Relaxed structures from a DFT study of the reaction Be (adatom) + Ga (top layer) → Be (top layer) + Ga (adatom) (an adatom's exchange into the top layer) on clean GaP(110)

They can include metastable forms and reference structures, such as a clean host or a free molecule. Learned potentials proposed many of the starting structures, and made any amorphous part.

A slab (BeGa30H12P30), relaxed in r2SCAN+rVV10 with the first 24 atoms held:
73
Lattice="11.5332 0 0 0 10.8736 0 0 0 22.5" pbc="T T F"
H 1.922 3.625 6
H 5.767 3.625 6
H 9.611 3.625 6
H 1.922 9.062 6
H 5.767 9.062 6
H 9.611 9.062 6
H 0 0.534 6.114
H 3.844 0.534 6.114
H 7.689 0.534 6.114
H 0 5.97 6.114
H 3.844 5.97 6.114
H 7.689 5.97 6.114
P 0 1.359 7.282
P 3.844 1.359 7.282
P 7.689 1.359 7.282
Ga 1.922 2.718 7.282
Ga 5.767 2.718 7.282
Ga 9.611 2.718 7.282
P 0 6.796 7.282
P 3.844 6.796 7.282
P 7.689 6.796 7.282
Ga 1.922 8.155 7.282
Ga 5.767 8.155 7.282
Ga 9.611 8.155 7.282
P 1.929 4.006 9.215
P 5.766 4.007 9.227
P 9.616 4.018 9.207
Ga 0.011 5.371 9.169
Ga 3.844 5.372 9.18
Ga 7.69 5.367 9.172
P 1.927 9.455 9.22
P 5.763 9.451 9.212
P 9.599 9.456 9.21
Ga 3.844 10.819 9.198
Ga 7.681 10.814 9.174
Ga 11.529 10.806 9.173
P 7.687 1.272 11.125
P 11.52 1.282 11.107
Ga 1.901 2.642 11.117
Ga 5.765 2.642 11.134
Ga 9.6 2.652 11.098
P 3.855 6.701 11.135
P 7.692 6.692 11.123
P 0.002 6.757 11.08
Ga 1.944 8.1 11.127
Ga 5.782 8.061 11.088
Ga 9.602 8.089 11.103
P 3.835 1.286 11.17
P 9.603 4.045 13.009
P 1.857 4.053 12.982
Ga 11.507 5.436 13.034
P 5.792 9.436 12.993
P 9.65 9.453 13.033
Ga 0.014 0.005 13.109
P 5.738 3.971 13.1
Ga 3.804 5.364 13.127
Ga 7.656 5.365 13.119
P 1.923 9.483 13.068
Ga 3.873 10.801 13.139
Ga 7.723 10.792 13.097
Ga 9.671 2.287 14.497
Ga 5.763 7.721 14.544
Ga 5.956 2.191 14.591
Ga 1.914 7.708 14.56
Ga 9.604 7.705 14.553
Ga 1.595 2.84 14.945
P 11.527 6.553 15.132
P 7.852 1.097 15.157
P 0.004 1.179 15.153
P 3.841 6.583 15.163
P 7.678 6.577 15.16
P 4.397 0.663 15.36
Be 3.35 2.229 15.945

A slab (BeGa30H12P30), relaxed in r2SCAN+rVV10 with the first 24 atoms held:
73
Lattice="11.5332 0 0 0 10.8736 0 0 0 22.5" pbc="T T F"
H 1.922 3.625 6
H 5.767 3.625 6
H 9.611 3.625 6
H 1.922 9.062 6
H 5.767 9.062 6
H 9.611 9.062 6
H 0 0.534 6.114
H 3.844 0.534 6.114
H 7.689 0.534 6.114
H 0 5.97 6.114
H 3.844 5.97 6.114
H 7.689 5.97 6.114
P 0 1.359 7.282
P 3.844 1.359 7.282
P 7.689 1.359 7.282
Ga 1.922 2.718 7.282
Ga 5.767 2.718 7.282
Ga 9.611 2.718 7.282
P 0 6.796 7.282
P 3.844 6.796 7.282
P 7.689 6.796 7.282
Ga 1.922 8.155 7.282
Ga 5.767 8.155 7.282
Ga 9.611 8.155 7.282
P 1.912 4.005 9.228
P 5.767 4.004 9.205
P 9.621 4.006 9.23
Ga -0.001 5.38 9.183
Ga 3.845 5.36 9.164
Ga 7.69 5.363 9.164
P 1.913 9.447 9.222
P 9.619 9.448 9.223
P 5.769 9.473 9.195
Ga 0 10.817 9.186
Ga 3.83 10.811 9.179
Ga 7.706 10.814 9.18
P 3.826 1.264 11.124
P 7.711 1.263 11.128
Ga 1.911 2.628 11.13
Ga 5.769 2.597 11.074
Ga 9.624 2.63 11.132
P 3.845 6.746 11.083
P 7.687 6.745 11.085
P 11.532 6.727 11.14
Ga 1.921 8.101 11.139
Ga 5.766 8.118 11.083
Ga 9.61 8.1 11.139
P 0 1.227 11.172
P 5.765 3.922 12.965
Ga 3.904 5.317 12.955
Ga 7.628 5.313 12.957
P 5.766 9.587 12.966
P 1.936 4.012 13.058
P 9.598 4.013 13.06
Ga 0.001 5.342 13.079
P 1.979 9.415 13.124
P 9.556 9.418 13.124
Ga 3.851 0.07 13.203
Ga 7.686 0.068 13.205
Ga 0.002 10.753 13.191
Ga 5.765 7.872 14.428
Ga 1.95 2.263 14.616
Ga 9.578 2.261 14.616
Ga 1.898 7.622 14.615
Ga 9.624 7.621 14.614
Ga 5.759 2.835 15.15
P 4.007 6.539 15.061
P 7.523 6.533 15.057
P 11.531 1.149 15.178
P 3.912 1.266 15.213
P 7.615 1.27 15.213
P 11.529 6.446 15.219
Be 5.749 5.062 15.603

A slab (BeGa30H12P30), relaxed in r2SCAN+rVV10 with the first 24 atoms held:
73
Lattice="11.5332 0 0 0 10.8736 0 0 0 22.5" pbc="T T F"
H 1.922 3.625 6
H 5.767 3.625 6
H 9.611 3.625 6
H 1.922 9.062 6
H 5.767 9.062 6
H 9.611 9.062 6
H 0 0.534 6.114
H 3.844 0.534 6.114
H 7.689 0.534 6.114
H 0 5.97 6.114
H 3.844 5.97 6.114
H 7.689 5.97 6.114
P 0 1.359 7.282
P 3.844 1.359 7.282
P 7.689 1.359 7.282
Ga 1.922 2.718 7.282
Ga 5.767 2.718 7.282
Ga 9.611 2.718 7.282
P 0 6.796 7.282
P 3.844 6.796 7.282
P 7.689 6.796 7.282
Ga 1.922 8.155 7.282
Ga 5.767 8.155 7.282
Ga 9.611 8.155 7.282
P 1.917 4.011 9.22
P 5.767 4.003 9.231
P 9.616 4.011 9.22
Ga 0 5.376 9.178
Ga 3.845 5.364 9.168
Ga 7.688 5.365 9.168
P 1.921 9.451 9.218
P 5.767 9.462 9.202
P 9.612 9.451 9.218
Ga 0 10.814 9.181
Ga 3.839 10.815 9.176
Ga 7.694 10.815 9.176
P 0 1.258 11.141
P 3.832 1.27 11.121
P 7.702 1.27 11.121
Ga 1.917 2.642 11.119
Ga 5.767 2.614 11.128
Ga 9.617 2.642 11.12
P 0 6.725 11.125
P 3.849 6.723 11.101
P 7.684 6.722 11.101
Ga 1.925 8.09 11.121
Ga 5.767 8.097 11.089
Ga 9.608 8.09 11.121
P 1.922 4.019 13.048
P 9.612 4.018 13.048
Ga 3.874 5.33 13.017
Ga 7.659 5.33 13.019
P 5.767 9.527 12.98
P 5.767 3.935 13.103
Ga 0 5.365 13.081
P 1.947 9.452 13.065
P 9.586 9.451 13.065
Ga 0 10.801 13.143
Ga 3.848 0.015 13.159
Ga 7.686 0.014 13.159
Be 5.767 2.314 14.532
Ga 5.767 7.811 14.47
Ga 1.973 2.25 14.576
Ga 9.561 2.249 14.575
Ga 1.883 7.691 14.568
Ga 9.649 7.691 14.568
P 3.975 1.272 15.118
P 7.558 1.272 15.118
P 3.903 6.594 15.074
P 7.63 6.593 15.075
P 0 1.157 15.156
P 0 6.514 15.186
Ga 5.758 4.677 15.93
